Relaxed structures from a DFT study of interstitial H in amorphous In-Ga-Sn-Zn oxide (In:Ga:Sn:Zn = 2:1:1:2)

They can include metastable forms and reference structures, such as a clean host or a free molecule. Learned potentials proposed many of the starting structures, and made any amorphous part.

A periodic cell (Ga10HIn20O85Sn10Zn20, charge +1), relaxed in r2SCAN:
146
Lattice="12.0688 0 0 0 12.0688 0 0 0 12.0688" pbc="T T T"
O 3.575 8.872 0.015
Zn 7.443 5.569 0.08
O 4.75 1.606 0.226
In 1.015 11.908 0.264
O 5.493 11.013 0.642
O 2.169 4.164 0.663
O 9.552 1.959 0.842
Ga 0.64 8.07 0.797
O 7.539 8.838 0.815
O 0.436 1.84 0.888
O 5.144 3.964 0.934
O 10.852 11.686 0.914
O 0.977 9.874 0.997
O 8.894 4.59 1.262
Zn 5.888 7.779 1.272
O 3.96 6.413 1.41
O 2.954 11.643 1.402
O 9.906 8.989 1.791
Sn 3.053 9.573 1.849
O 11.933 6.738 1.853
Zn 1.631 2.901 2.008
In 10.802 5.004 2.039
Sn 10.925 1.234 2.181
In 5.199 2.038 2.212
In 1.972 5.875 2.223
O 6.697 6.1 2.172
Zn 11.538 10.45 2.347
Ga 5.027 5.175 2.392
O 1.961 7.989 2.429
Ga 8.231 9.292 2.509
Zn 8.528 3.205 2.554
O 4.954 8.991 2.606
Zn 5.605 10.886 2.592
O 7.226 1.84 2.772
O 7.534 10.934 2.825
O 0.429 0.105 2.901
O 0.636 4.333 2.981
O 3.035 2.217 3.068
Zn 10.849 7.837 3.078
O 10.565 3.021 3.154
In 2.447 0.21 3.534
O 4.782 0.295 3.539
O 5.36 3.689 3.533
O 9.856 6.281 3.609
Ga 7.962 0.428 3.663
O 9.792 0.421 3.733
O 3.377 5.151 3.687
O 2.66 10.217 3.742
O 7.647 8.276 3.914
Sn 7.795 6.218 3.969
O 11.649 9.355 3.979
O 8.153 4.174 4.322
Ga 3.642 3.363 4.441
Ga 11.958 3.554 4.494
In 1.575 8.637 4.576
O 0.931 6.622 4.685
In 5.376 8.437 4.705
O 5.929 6.385 4.803
Zn 6.585 3.01 4.91
O 0.204 1.885 5.141
O 7.112 0.568 5.307
Zn 11.195 6.347 5.323
Ga 5.184 0.316 5.402
Zn 10.475 1.179 5.418
O 3.461 7.807 5.401
O 5.546 10.386 5.467
O 4.763 2.321 5.602
O 2.057 3.655 5.561
In 2.609 5.81 5.615
Zn 10.746 9.813 5.624
O 2.506 0.385 5.654
O 10.951 4.495 5.738
H 0.178 11.751 5.783
O 8.393 6.19 6.038
Zn 7.369 10.692 5.979
Sn 8.976 4.174 6.308
O 8.982 9.816 6.345
O 11.424 11.613 6.283
O 9.223 2.174 6.427
O 10.948 7.916 6.414
Sn 1.597 1.917 6.685
O 6.86 3.883 6.699
O 1.454 9.287 6.657
Zn 8.91 7.887 6.754
In 6.117 5.87 6.877
Zn 2.504 10.938 6.902
O 4.043 5.209 7.147
O 4.88 0.431 7.273
O 5.645 7.88 7.356
In 3.561 7.988 7.534
O 1.797 6.67 7.65
Zn 8.313 1.081 7.756
In 5.129 2.588 7.759
O 11.978 1.97 7.903
Sn 0.24 8.155 7.928
O 7.367 11.304 7.935
O 2.916 2.644 8.077
O 1.641 0.112 8.153
O 3.755 10.078 8.203
O 9.444 4.487 8.301
Sn 11.705 12.037 8.45
O 11.167 9.956 8.463
In 2.545 4.78 8.629
O 8.327 8.169 8.605
Sn 5.489 11.106 8.575
O 7.049 2.147 8.702
Zn 11.02 3.435 8.74
In 9.001 10.137 8.697
O 7.007 5.807 8.841
O 9.732 0.166 8.852
O 11.084 6.931 9.005
Zn 7.629 4.011 9.132
Zn 9.131 6.47 9.276
Zn 2.879 0.995 9.482
O 0.619 4.473 9.544
In 6.298 7.676 9.488
O 1.132 8.79 9.647
O 3.952 7.739 9.652
O 4.986 3.115 9.935
O 6.129 9.742 9.942
O 4.892 0.268 10.043
In 2.942 9.573 10.173
O 10.626 2.503 10.52
O 3.399 5.148 10.492
Zn 11.592 9.706 10.459
O 11.842 11.718 10.51
In 6.469 1.87 10.749
In 12.001 6.239 10.694
O 2.343 2.192 10.897
O 9.186 9.958 10.902
O 2.606 11.491 10.898
O 7.814 3.704 11.079
O 7.807 0.374 11.199
In 9.893 0.482 11.201
O 8.799 6.762 11.247
In 0.556 3.192 11.289
Sn 3.733 6.846 11.501
O 5.832 6.884 11.513
Sn 3.803 3.464 11.571
O 11.254 8.168 11.619
In 7.16 10.518 11.61
Ga 9.536 3.503 11.811
O 1.634 6.875 11.814
Ga 4.155 11.956 11.903
O 11.194 4.667 11.973
Ga 9.367 8.369 11.996

A periodic cell (Ga10HIn20O85Sn10Zn20, charge +1), relaxed in HSE06:
146
Lattice="12.0688 0 0 0 12.0688 0 0 0 12.0688" pbc="T T T"
O 3.556 8.858 0.022
Zn 7.457 5.566 0.053
O 4.758 1.592 0.23
In 1.014 11.901 0.266
O 5.494 11.009 0.628
O 2.167 4.155 0.663
O 9.562 1.937 0.814
Ga 0.647 8.068 0.785
O 7.528 8.852 0.801
O 0.444 1.834 0.886
O 5.118 3.939 0.945
O 10.873 11.686 0.911
O 0.978 9.871 1.005
O 8.89 4.577 1.234
Zn 5.896 7.772 1.275
O 3.939 6.391 1.404
O 2.951 11.631 1.409
O 11.939 6.739 1.842
O 9.893 8.992 1.771
Sn 3.039 9.57 1.844
Zn 1.632 2.905 2.021
In 10.786 5.031 1.997
Sn 10.925 1.234 2.156
In 5.194 2.03 2.216
In 1.965 5.876 2.243
O 6.674 6.092 2.205
Ga 5.011 5.162 2.385
O 1.961 7.984 2.424
Zn 11.562 10.466 2.369
Ga 8.225 9.299 2.489
Zn 8.509 3.226 2.56
O 4.934 8.993 2.598
Zn 5.611 10.884 2.577
O 7.218 1.844 2.765
O 7.543 10.943 2.807
O 0.428 0.132 2.906
O 0.614 4.343 2.977
O 3.031 2.203 3.085
O 10.542 3.038 3.093
Zn 10.835 7.846 3.051
In 2.441 0.202 3.549
O 4.786 0.292 3.546
O 5.337 3.68 3.535
Ga 7.97 0.435 3.644
O 9.842 6.286 3.582
O 9.796 0.462 3.71
O 3.373 5.151 3.691
O 2.643 10.213 3.729
O 7.642 8.277 3.883
Sn 7.789 6.238 3.982
O 11.639 9.344 3.977
O 8.137 4.2 4.325
Ga 11.855 3.567 4.439
Ga 3.647 3.345 4.454
In 1.566 8.643 4.579
O 0.944 6.629 4.686
In 5.343 8.436 4.676
O 5.942 6.421 4.847
Zn 6.566 3.074 4.932
O 0.194 1.958 5.141
O 7.151 0.517 5.301
Zn 11.202 6.359 5.313
Ga 5.246 0.286 5.387
Zn 10.484 1.185 5.415
O 3.45 7.836 5.44
O 5.576 10.356 5.433
O 4.803 2.306 5.622
O 2.148 3.662 5.612
In 2.614 5.822 5.607
O 2.417 0.384 5.665
O 10.913 4.513 5.708
Zn 10.809 9.81 5.675
H 0.204 11.773 5.825
O 8.404 6.199 6.035
Zn 7.391 10.653 5.977
Sn 8.967 4.187 6.312
O 11.432 11.65 6.292
O 9.21 2.19 6.405
O 10.954 7.897 6.433
O 9.015 9.815 6.36
O 1.333 9.342 6.605
Sn 1.591 1.943 6.676
O 6.874 3.918 6.722
Zn 8.931 7.89 6.774
In 6.147 5.893 6.907
Zn 2.474 10.918 6.925
O 4.872 0.368 7.244
O 4.021 5.369 7.192
O 5.684 7.88 7.422
In 3.617 7.892 7.575
Zn 8.309 1.072 7.736
O 1.779 6.703 7.663
In 5.113 2.491 7.78
O 11.995 1.966 7.895
Sn 0.251 8.161 7.927
O 7.351 11.277 7.941
O 2.924 2.651 8.071
O 1.633 0.103 8.18
O 3.75 10.028 8.199
O 9.452 4.473 8.29
O 11.162 9.969 8.461
Sn 11.706 12.039 8.453
In 2.555 4.786 8.639
O 8.343 8.181 8.624
Sn 5.476 11.066 8.57
O 7.027 2.125 8.683
Zn 11.034 3.431 8.747
In 9.007 10.145 8.691
O 9.737 0.172 8.841
O 7.036 5.815 8.866
O 11.103 6.938 9.017
Zn 7.628 3.997 9.109
Zn 9.144 6.483 9.29
Zn 2.854 0.977 9.499
In 6.325 7.674 9.52
O 0.642 4.473 9.553
O 1.137 8.821 9.627
O 3.953 7.728 9.685
O 4.984 3.086 9.944
O 4.881 0.246 10.018
O 6.123 9.732 9.951
In 2.945 9.558 10.176
Zn 11.595 9.707 10.446
O 10.649 2.5 10.521
O 3.413 5.135 10.501
O 11.836 11.727 10.508
In 6.471 1.854 10.738
In 12.012 6.236 10.688
O 2.344 2.196 10.902
O 9.179 9.97 10.897
O 2.608 11.47 10.916
O 7.822 3.677 11.056
O 7.811 0.372 11.19
In 9.898 0.475 11.196
In 0.565 3.198 11.302
O 8.803 6.781 11.258
Sn 3.729 6.834 11.511
O 5.827 6.868 11.524
Sn 3.801 3.45 11.572
O 11.262 8.173 11.614
In 7.156 10.524 11.598
Ga 9.536 3.482 11.797
O 1.632 6.881 11.789
Ga 4.153 11.95 11.906
O 11.192 4.67 11.956
Ga 9.375 8.389 11.991

A periodic cell (Ga10In20O85Sn10Zn20), relaxed in r2SCAN:
145
Lattice="12.0688 0 0 0 12.0688 0 0 0 12.0688" pbc="T T T"
O 3.56 8.887 0.008
Zn 7.433 5.581 0.068
O 4.738 1.619 0.228
In 0.997 11.918 0.259
O 5.488 11.023 0.646
O 2.174 4.175 0.661
O 9.551 1.98 0.819
Ga 0.625 8.082 0.803
O 7.525 8.85 0.826
O 0.424 1.862 0.868
O 5.147 3.977 0.927
O 10.834 11.696 0.89
O 0.963 9.883 0.996
O 8.89 4.609 1.254
Zn 5.876 7.785 1.277
O 3.965 6.429 1.4
O 2.945 11.651 1.398
O 9.896 9.002 1.794
Sn 3.045 9.59 1.849
O 11.916 6.766 1.869
Zn 1.621 2.911 2
In 10.797 5.024 2.038
Sn 10.907 1.247 2.163
In 5.194 2.036 2.213
In 1.972 5.888 2.213
O 6.69 6.105 2.17
Ga 5.022 5.177 2.392
O 1.959 8 2.426
Zn 11.52 10.462 2.354
Zn 8.521 3.215 2.537
Ga 8.223 9.304 2.518
O 4.942 9.007 2.611
Zn 5.605 10.901 2.6
O 7.234 1.833 2.73
O 0.433 0.115 2.827
O 7.53 10.941 2.865
O 0.636 4.351 2.974
O 3.022 2.228 3.065
O 10.565 3.043 3.127
Zn 10.832 7.863 3.109
In 2.409 0.225 3.546
O 4.766 0.307 3.525
O 5.365 3.687 3.53
O 9.844 6.293 3.606
O 9.801 0.442 3.725
Ga 7.97 0.452 3.677
O 3.382 5.16 3.672
O 2.633 10.231 3.742
O 7.628 8.274 3.909
Sn 7.786 6.217 3.969
O 11.631 9.38 3.996
O 8.143 4.17 4.309
Ga 3.638 3.371 4.44
Ga 11.95 3.549 4.479
In 1.552 8.647 4.574
O 0.93 6.629 4.683
In 5.375 8.452 4.719
O 5.921 6.391 4.802
Zn 6.591 2.968 4.912
O 0.27 1.881 5.077
O 7.061 0.62 5.289
Zn 11.196 6.361 5.331
Ga 5.096 0.339 5.41
O 3.453 7.81 5.382
Zn 10.587 1.058 5.469
O 5.528 10.41 5.475
O 2.673 0.412 5.649
O 4.76 2.346 5.603
O 2.074 3.669 5.567
In 2.611 5.812 5.613
O 10.952 4.502 5.717
Zn 10.818 9.962 5.7
O 8.395 6.188 6.031
Zn 7.361 10.741 5.967
Sn 8.982 4.152 6.286
O 8.964 9.825 6.304
O 9.256 2.154 6.38
O 10.956 7.945 6.399
O 11.39 11.652 6.413
Sn 1.6 1.884 6.665
O 6.867 3.884 6.692
Zn 8.915 7.915 6.699
O 1.492 9.246 6.685
In 6.118 5.874 6.87
Zn 2.424 10.95 6.866
O 4.055 5.203 7.143
O 4.91 0.474 7.297
O 5.615 7.885 7.339
In 3.525 8.025 7.518
O 1.791 6.657 7.645
Zn 8.341 1.099 7.744
In 5.134 2.613 7.756
O 11.992 2.01 7.889
Sn 0.218 8.148 7.937
O 7.365 11.318 7.929
O 1.645 0.145 8.131
O 2.918 2.65 8.065
O 3.738 10.113 8.195
O 9.443 4.487 8.278
Sn 11.669 12.038 8.372
O 11.14 9.902 8.504
In 2.546 4.773 8.615
O 8.309 8.171 8.568
Sn 5.483 11.123 8.569
O 7.065 2.157 8.7
Zn 11.032 3.458 8.719
In 8.992 10.138 8.676
O 6.999 5.815 8.836
O 9.706 0.176 8.908
O 11.072 6.903 8.999
Zn 7.64 4.019 9.119
Zn 9.115 6.489 9.259
Zn 2.863 1.008 9.468
O 0.625 4.493 9.546
In 6.283 7.69 9.466
O 3.943 7.755 9.64
O 1.135 8.765 9.656
O 4.994 3.129 9.935
O 6.119 9.751 9.933
O 4.899 0.273 10.056
In 2.935 9.593 10.16
O 10.623 2.537 10.505
O 3.398 5.162 10.484
Zn 11.598 9.726 10.46
O 11.852 11.729 10.474
In 6.47 1.875 10.741
In 12.004 6.252 10.694
O 2.346 2.212 10.886
O 9.153 9.952 10.896
O 2.6 11.507 10.894
O 7.814 3.727 11.07
O 7.799 0.388 11.23
In 9.893 0.499 11.166
O 8.789 6.776 11.239
In 0.552 3.203 11.274
Sn 3.727 6.864 11.491
O 5.826 6.904 11.502
Sn 3.804 3.477 11.567
O 11.246 8.181 11.615
In 7.15 10.527 11.605
Ga 9.537 3.527 11.8
O 1.627 6.876 11.835
Ga 4.149 11.967 11.903
O 11.198 4.687 11.976
Ga 9.355 8.381 11.994

A periodic cell (Ga10HIn20O85Sn10Zn20, charge -1), relaxed in r2SCAN:
146
Lattice="12.0688 0 0 0 12.0688 0 0 0 12.0688" pbc="T T T"
O 3.415 8.961 0.057
In 0.922 11.797 0.234
O 4.747 1.753 0.311
O 5.614 4.326 0.423
O 5.532 11.143 0.683
O 0.472 1.848 0.846
O 9.58 2.035 0.787
O 10.828 11.719 0.813
Ga 0.598 8.012 0.917
O 7.542 8.887 0.869
O 2.875 4.189 1.102
O 8.942 4.637 1.242
Zn 5.904 7.81 1.322
O 0.924 9.787 1.275
O 2.92 11.64 1.429
O 4.1 6.534 1.453
Zn 1.704 2.898 1.836
O 9.92 9.019 1.856
Sn 2.99 9.594 1.948
In 10.868 4.986 2.049
Ga 5.187 5.13 2.042
O 11.959 6.746 2.043
Sn 10.93 1.267 2.13
O 6.761 6.182 2.201
In 5.127 1.82 2.328
In 2.116 5.865 2.35
Zn 11.431 10.452 2.419
Zn 8.536 3.217 2.486
O 2.067 7.93 2.601
O 4.928 9.036 2.649
Ga 8.249 9.35 2.557
Zn 5.644 10.856 2.611
O 0.372 0.069 2.813
O 7.562 11.004 2.825
O 7.199 1.892 2.921
O 0.727 4.295 2.935
O 2.959 2.136 3.116
O 10.604 3.037 3.126
O 5.234 3.701 3.205
Zn 10.83 7.864 3.193
In 2.29 0.2 3.621
O 4.761 0.192 3.6
O 9.842 6.291 3.632
O 9.82 0.432 3.7
Ga 7.994 0.458 3.763
O 2.602 10.228 3.849
O 3.359 5.191 3.926
Sn 7.795 6.289 3.981
O 7.637 8.348 3.954
O 11.616 9.372 4.103
O 8.119 4.22 4.232
Ga 3.544 3.395 4.38
Ga 0.022 3.521 4.489
Zn 6.476 3.199 4.716
In 5.309 8.437 4.741
In 1.54 8.601 4.65
O 0.89 6.609 4.831
O 5.957 6.435 4.872
O 0.297 1.791 5.022
O 7.102 0.445 5.37
Zn 11.135 6.315 5.351
Ga 5.144 0.293 5.455
Zn 10.61 1.036 5.454
O 4.783 2.398 5.451
O 3.439 7.795 5.498
O 1.956 3.632 5.592
O 5.482 10.348 5.588
O 2.672 0.385 5.698
O 10.961 4.431 5.675
In 2.586 5.783 5.762
Zn 10.831 9.952 5.794
O 8.43 6.188 6.013
Zn 7.339 10.619 6.036
Sn 8.964 4.114 6.186
O 9.24 2.119 6.324
O 8.986 9.793 6.398
O 10.945 7.899 6.483
O 11.368 11.654 6.495
O 6.857 3.907 6.585
Sn 1.575 1.848 6.669
Zn 8.911 7.88 6.759
O 1.503 9.199 6.798
In 6.119 5.887 6.919
Zn 2.392 10.949 6.921
O 4.143 4.969 7.212
O 4.935 0.548 7.308
O 5.573 7.868 7.433
In 3.492 8.1 7.613
Zn 8.281 1.058 7.659
In 5.13 2.735 7.653
O 1.856 6.545 7.689
O 11.96 2.066 7.826
O 2.911 2.593 8.048
Sn 0.221 8.019 7.974
O 7.353 11.303 7.97
O 9.418 4.543 8.143
O 1.621 0.162 8.174
O 3.7 10.2 8.286
Sn 11.661 0.056 8.448
O 7.068 2.194 8.619
Zn 11.012 3.577 8.563
O 8.315 8.175 8.611
Sn 5.466 11.194 8.63
In 2.585 4.67 8.688
O 11.214 9.926 8.65
In 9.015 10.14 8.725
O 9.683 0.154 8.935
O 7.002 5.822 8.873
Zn 7.712 4.016 9.05
O 11.066 6.821 9.095
Zn 9.102 6.485 9.302
Zn 2.864 1.11 9.513
O 0.619 4.41 9.506
In 6.281 7.746 9.496
O 3.906 7.89 9.704
O 1.176 8.396 9.689
O 4.99 3.174 9.85
O 6.152 9.815 9.964
O 4.964 0.366 10.123
In 2.734 9.668 10.213
O 10.361 2.734 10.334
O 11.973 0.614 10.447
O 3.356 5.258 10.529
Zn 11.564 9.421 10.507
In 6.503 1.941 10.672
In 0.048 6.119 10.745
O 2.401 2.435 10.883
O 9.18 9.873 10.931
O 2.657 11.642 10.902
In 0.349 2.792 10.973
O 7.835 3.719 10.989
H 0.624 10.416 10.991
In 9.872 0.642 11.13
O 7.801 0.427 11.226
O 8.678 6.729 11.253
Sn 3.945 3.594 11.546
Sn 3.71 6.968 11.531
O 5.784 7.074 11.49
In 7.185 10.566 11.634
O 11.202 7.964 11.736
Ga 9.537 3.638 11.789
O 11.355 4.553 12.018
Zn 7.239 5.48 11.954
O 1.648 6.782 12.026
Ga 9.301 8.3 12.035
Ga 4.164 12.053 11.951

A periodic cell (Ga10HIn20O85Sn10Zn20, charge -1), relaxed in HSE06:
146
Lattice="12.0688 0 0 0 12.0688 0 0 0 12.0688" pbc="T T T"
O 3.409 8.946 0.068
In 0.926 11.788 0.238
O 4.725 1.753 0.335
O 5.612 4.321 0.406
O 5.534 11.145 0.673
O 0.483 1.838 0.847
O 9.599 2.014 0.776
O 10.851 11.719 0.82
Ga 0.597 8.002 0.887
O 7.533 8.903 0.852
O 2.865 4.189 1.095
O 8.957 4.62 1.235
Zn 5.91 7.806 1.314
O 0.928 9.76 1.293
O 4.1 6.513 1.439
O 2.914 11.613 1.431
O 9.913 9.018 1.834
Zn 1.707 2.898 1.851
In 10.875 4.992 2.031
Ga 5.207 5.124 2.02
O 11.975 6.74 2.022
Sn 2.98 9.575 1.951
Sn 10.941 1.264 2.122
O 6.756 6.186 2.225
In 5.124 1.829 2.343
In 2.137 5.854 2.369
Zn 11.458 10.455 2.434
Zn 8.547 3.228 2.51
Ga 8.246 9.351 2.534
O 2.09 7.907 2.618
O 4.918 9.034 2.647
Zn 5.644 10.852 2.599
O 0.378 0.083 2.827
O 7.565 11.001 2.816
O 7.196 1.899 2.91
O 0.726 4.304 2.941
O 2.958 2.125 3.131
O 10.614 3.043 3.095
O 5.22 3.708 3.196
Zn 10.832 7.866 3.155
In 2.297 0.187 3.625
O 4.773 0.197 3.604
O 9.847 6.296 3.611
Ga 7.994 0.462 3.732
O 9.816 0.462 3.681
O 2.592 10.217 3.84
O 7.655 8.347 3.93
O 3.348 5.179 3.956
Sn 7.808 6.306 3.99
O 11.617 9.357 4.107
O 8.112 4.24 4.238
Ga 3.527 3.382 4.4
Ga 12.059 3.529 4.476
Zn 6.456 3.254 4.721
In 5.286 8.431 4.722
In 1.543 8.59 4.651
O 5.989 6.468 4.906
O 0.89 6.614 4.859
O 0.267 1.822 5.038
Zn 11.122 6.322 5.347
Ga 5.201 0.273 5.443
O 7.13 0.42 5.351
Zn 10.59 1.05 5.457
O 4.794 2.405 5.455
O 3.442 7.788 5.518
O 1.962 3.624 5.61
O 5.504 10.326 5.56
O 2.607 0.392 5.7
O 10.94 4.437 5.659
In 2.576 5.779 5.778
Zn 10.844 9.947 5.809
O 8.472 6.196 5.997
Zn 7.354 10.603 6.035
Sn 8.956 4.132 6.189
O 9.222 2.143 6.328
O 8.997 9.787 6.414
O 10.963 7.899 6.504
O 11.339 11.667 6.505
O 6.859 3.941 6.591
Sn 1.551 1.853 6.667
Zn 8.927 7.878 6.778
O 1.502 9.196 6.787
In 6.092 5.89 6.94
Zn 2.38 10.956 6.937
O 4.131 4.959 7.226
O 4.94 0.527 7.284
O 5.552 7.851 7.471
In 5.105 2.72 7.648
In 3.487 8.103 7.628
Zn 8.277 1.065 7.668
O 1.865 6.547 7.702
O 11.956 2.061 7.832
O 2.898 2.586 8.043
Sn 0.244 8.013 7.969
O 7.345 11.296 7.971
O 9.417 4.545 8.14
O 1.597 0.162 8.182
O 3.709 10.203 8.292
Sn 11.647 0.058 8.449
O 7.038 2.201 8.6
Zn 11.008 3.572 8.572
O 8.318 8.185 8.623
Sn 5.466 11.197 8.631
In 2.587 4.658 8.703
O 11.206 9.95 8.655
In 9.018 10.147 8.723
O 9.676 0.159 8.94
O 6.998 5.834 8.876
Zn 7.703 4.023 9.033
O 11.097 6.829 9.103
Zn 9.115 6.505 9.316
Zn 2.827 1.113 9.518
O 0.626 4.403 9.516
In 6.281 7.752 9.5
O 3.894 7.894 9.718
O 1.194 8.458 9.651
O 4.976 3.148 9.861
O 6.147 9.817 9.957
O 4.984 0.357 10.126
In 2.76 9.673 10.227
O 10.374 2.729 10.343
O 11.961 0.599 10.447
O 3.372 5.25 10.53
Zn 11.588 9.418 10.488
In 6.504 1.935 10.65
In 0.04 6.098 10.748
O 2.39 2.449 10.881
O 9.159 9.888 10.925
O 2.671 11.643 10.908
In 0.344 2.783 10.984
O 7.84 3.707 10.974
H 0.656 10.398 11.038
In 9.876 0.629 11.135
O 7.804 0.436 11.222
O 8.684 6.741 11.259
Sn 3.708 6.961 11.527
O 5.776 7.071 11.481
Sn 3.941 3.587 11.55
In 7.174 10.577 11.616
O 11.202 7.967 11.72
Ga 9.532 3.615 11.793
Zn 7.235 5.474 11.908
O 11.357 4.548 12.014
O 1.644 6.796 11.978
Ga 9.302 8.321 12.025
Ga 4.165 12.058 11.96

A periodic cell (Ga10HIn20O85Sn10Zn20, charge +1), relaxed in r2SCAN:
146
Lattice="12.0688 0 0 0 12.0688 0 0 0 12.0688" pbc="T T T"
O 3.561 8.903 0.034
O 4.747 1.727 0.3
In 0.998 11.909 0.27
O 5.535 4.24 0.504
O 2.391 4.161 0.748
O 5.511 11.142 0.694
O 9.526 1.963 0.845
Ga 0.642 8.052 0.818
O 0.445 1.861 0.859
O 7.541 8.907 0.853
O 10.841 11.703 0.859
O 0.966 9.867 0.991
O 8.912 4.575 1.233
Zn 5.932 7.83 1.285
O 3.981 6.388 1.445
O 2.943 11.689 1.41
O 9.911 9.004 1.796
Sn 3.033 9.618 1.847
O 11.946 6.731 1.883
Zn 1.659 2.889 1.973
In 10.805 5.001 2.059
Ga 5.207 5.146 2.101
Sn 10.904 1.235 2.163
O 6.765 6.185 2.188
In 5.164 1.862 2.312
In 2.022 5.868 2.305
Zn 11.472 10.441 2.309
O 1.98 7.995 2.431
Zn 8.526 3.191 2.517
Ga 8.255 9.345 2.543
O 4.928 9.002 2.612
Zn 5.643 10.85 2.628
O 0.414 0.082 2.801
O 7.559 10.992 2.856
O 7.195 1.889 2.985
O 0.66 4.315 2.967
O 2.999 2.196 3.122
O 10.575 3.017 3.146
Zn 10.85 7.838 3.089
O 5.237 3.721 3.272
In 2.345 0.223 3.584
O 4.761 0.226 3.569
O 9.846 6.297 3.615
O 9.825 0.39 3.739
O 2.62 10.24 3.737
Ga 7.994 0.44 3.805
O 3.302 5.215 3.873
O 7.645 8.332 3.935
Sn 7.796 6.287 3.996
O 11.587 9.39 3.982
O 8.119 4.225 4.275
Ga 3.568 3.438 4.425
Ga 11.999 3.514 4.489
In 1.51 8.676 4.534
O 0.849 6.691 4.685
In 5.269 8.432 4.709
Zn 6.505 3.167 4.766
O 5.936 6.437 4.866
O 0.321 1.822 5.055
Zn 11.127 6.353 5.344
Ga 5.122 0.312 5.426
O 7.075 0.451 5.403
Zn 10.659 0.996 5.461
O 4.8 2.414 5.516
O 3.35 7.923 5.515
O 5.424 10.357 5.517
O 2.736 0.441 5.649
O 2.009 3.684 5.642
Zn 10.63 9.915 5.593
O 10.963 4.474 5.687
In 2.483 5.873 5.684
O 8.422 6.169 6.05
Zn 7.26 10.589 6.019
Sn 8.997 4.098 6.23
O 9.264 2.095 6.279
O 10.928 7.941 6.43
O 8.904 9.777 6.363
O 11.453 11.53 6.398
H 0.58 10.333 6.465
O 1.248 9.595 6.58
Sn 1.622 1.874 6.676
O 6.841 3.891 6.662
Zn 8.904 7.869 6.799
In 6.196 5.897 6.92
Zn 2.733 11.03 6.914
O 3.987 5.474 7.242
O 4.87 0.444 7.312
O 5.733 7.892 7.437
Zn 8.323 1.035 7.626
O 1.706 6.8 7.645
In 3.664 7.837 7.631
In 5.2 2.571 7.718
O 11.995 1.968 7.862
O 2.981 2.659 8.033
Sn 0.14 8.143 7.991
O 7.343 11.281 7.962
O 1.685 0.142 8.121
O 9.473 4.411 8.207
O 3.78 10.048 8.223
Sn 11.692 12.011 8.377
O 11.117 9.888 8.538
O 7.105 2.112 8.641
In 2.555 4.73 8.638
Sn 5.49 11.122 8.641
Zn 11.042 3.416 8.708
O 8.338 8.175 8.653
In 8.981 10.149 8.722
O 9.72 0.174 8.859
O 7.07 5.797 8.893
Zn 7.708 3.971 9.05
O 11.038 6.859 9.043
Zn 9.102 6.463 9.331
Zn 2.881 1.031 9.471
O 0.64 4.479 9.528
In 6.355 7.702 9.555
O 3.949 7.782 9.709
O 1.114 8.799 9.656
O 5.048 3.132 9.867
O 6.123 9.77 10.011
O 4.916 0.32 10.095
In 2.915 9.602 10.187
O 10.68 2.506 10.516
O 3.415 5.191 10.471
Zn 11.566 9.721 10.509
O 11.869 11.722 10.464
In 6.535 1.917 10.71
In 12.019 6.229 10.716
O 2.418 2.283 10.854
O 9.179 9.962 10.928
O 2.619 11.537 10.905
O 7.919 3.67 10.987
In 9.91 0.495 11.142
O 7.823 0.407 11.208
In 0.594 3.175 11.255
O 8.724 6.762 11.282
Sn 3.918 3.532 11.528
Sn 3.732 6.872 11.531
O 5.812 6.975 11.536
O 11.242 8.145 11.639
In 7.166 10.574 11.655
Ga 9.589 3.505 11.807
O 1.645 6.869 11.832
Ga 4.154 12.042 11.927
O 11.263 4.651 11.994
Zn 7.337 5.441 12.05
Ga 9.34 8.362 12.01
